Relaxed structures: Ra2MgF6

One point defect at a time was put into Ra2MgF6: F vacancy (2-fold site); Ra vacancy. The perfect cell has 45 atoms. Its lattice was held, and the atoms relaxed.

Ra2MgF6 (I4/mmm), relaxed in PBEsol:
{"group": "I4/mmm", "cell": {"a": 4.091, "c": 16.678}, "sites": [["F", "4c", 0, 0.5, 0], ["F", "4d", 0, 0.5, 0.25], ["F", "4e", 0, 0, 0.1158], ["Mg", "2a", 0, 0, 0], ["Ra", "4e", 0, 0, 0.3511]]}

A neutral F vacancy (2-fold site) in Ra2MgF6 (I4/mmm), 45-atom cell, spin-polarized, relaxed in r2SCAN:
{"group": "C2/m", "cell": {"a": 13.0, "b": 16.783, "c": 9.192, "beta": 135.0}, "sites": [["F", "2b", 0, 0.5, 0], ["F", "4g", 0, 0.2499, 0], ["F", "4h", 0, 0.3854, 0.5], ["F", "4i", 0.0967, 0, 0.791], ["F", "4i", 0.1037, 0.5, 0.8019], ["F", "4i", 0.1962, 0.5, 0.5901], ["F", "4i", 0.203, 0, 0.6052], ["F", "8j", 0.0993, 0.2496, 0.7995], ["F", "8j", 0.1016, 0.1144, 0.3036], ["F", "8j", 0.1994, 0.3854, 0.0984], ["F", "8j", 0.2, 0.2498, 0.5998], ["Mg", "2d", 0, 0.5, 0.5], ["Mg", "4i", 0.1043, 0, 0.312], ["Mg", "4i", 0.1998, 0.5, 0.0986], ["Ra", "4h", 0, 0.1482, 0.5], ["Ra", "8j", 0.0996, 0.3516, 0.2994], ["Ra", "8j", 0.2007, 0.149, 0.1008]]}

A neutral F vacancy (2-fold site) in Ra2MgF6 (I4/mmm), 45-atom cell, spin-polarized, relaxed in PBEsol:
{"group": "C2/m", "cell": {"a": 12.936, "b": 16.678, "c": 9.147, "beta": 135.0}, "sites": [["F", "2b", 0, 0.5, 0], ["F", "4g", 0, 0.2501, 0], ["F", "4h", 0, 0.3841, 0.5], ["F", "4i", 0.0973, 0, 0.7926], ["F", "4i", 0.1026, 0.5, 0.8011], ["F", "4i", 0.197, 0.5, 0.592], ["F", "4i", 0.2025, 0, 0.6044], ["F", "8j", 0.0991, 0.2496, 0.7992], ["F", "8j", 0.1011, 0.1156, 0.3025], ["F", "8j", 0.1994, 0.3841, 0.0985], ["F", "8j", 0.1999, 0.2498, 0.5997], ["Mg", "2d", 0, 0.5, 0.5], ["Mg", "4i", 0.1037, 0, 0.3103], ["Mg", "4i", 0.1997, 0.5, 0.0984], ["Ra", "4h", 0, 0.1488, 0.5], ["Ra", "8j", 0.0996, 0.351, 0.2995], ["Ra", "8j", 0.2008, 0.1497, 0.1009]]}

A neutral Ra vacancy in Ra2MgF6 (I4/mmm), 45-atom cell, spin-polarized, relaxed in r2SCAN:
{"group": "I4", "cell": {"a": 9.192, "c": 16.783}, "sites": [["F", "2a", 0, 0, 0.0855], ["F", "2a", 0, 0, 0.3141], ["F", "4b", 0, 0.5, 0.1905], ["F", "4b", 0, 0.5, 0.453], ["F", "8c", 0.0966, 0.2038, 0.4501], ["F", "8c", 0.0987, 0.1966, 0.9566], ["F", "8c", 0.1002, 0.199, 0.1963], ["F", "8c", 0.1015, 0.7054, 0.5845], ["F", "8c", 0.1041, 0.208, 0.6976], ["F", "8c", 0.1045, 0.6734, 0.8129], ["Mg", "2a", 0, 0, 0.2001], ["Mg", "8c", 0.0989, 0.7022, 0.7002], ["Ra", "2a", 0, 0, 0.5531], ["Ra", "8c", 0.1, 0.6985, 0.0587], ["Ra", "8c", 0.1174, 0.6952, 0.3459]]}

A neutral Ra vacancy in Ra2MgF6 (I4/mmm), 45-atom cell, spin-polarized, relaxed in PBEsol:
{"group": "I4", "cell": {"a": 9.147, "c": 16.678}, "sites": [["F", "2a", 0, 0, 0.0841], ["F", "2a", 0, 0, 0.3148], ["F", "4b", 0, 0.5, 0.1881], ["F", "4b", 0, 0.5, 0.453], ["F", "8c", 0.0949, 0.2039, 0.4497], ["F", "8c", 0.0997, 0.7088, 0.5834], ["F", "8c", 0.1007, 0.1991, 0.1948], ["F", "8c", 0.101, 0.2031, 0.9585], ["F", "8c", 0.1044, 0.6696, 0.8138], ["F", "8c", 0.1048, 0.2087, 0.6992], ["Mg", "2a", 0, 0, 0.1997], ["Mg", "8c", 0.0987, 0.7018, 0.7001], ["Ra", "2a", 0, 0, 0.5518], ["Ra", "8c", 0.1002, 0.6993, 0.0579], ["Ra", "8c", 0.1191, 0.6952, 0.3472]]}
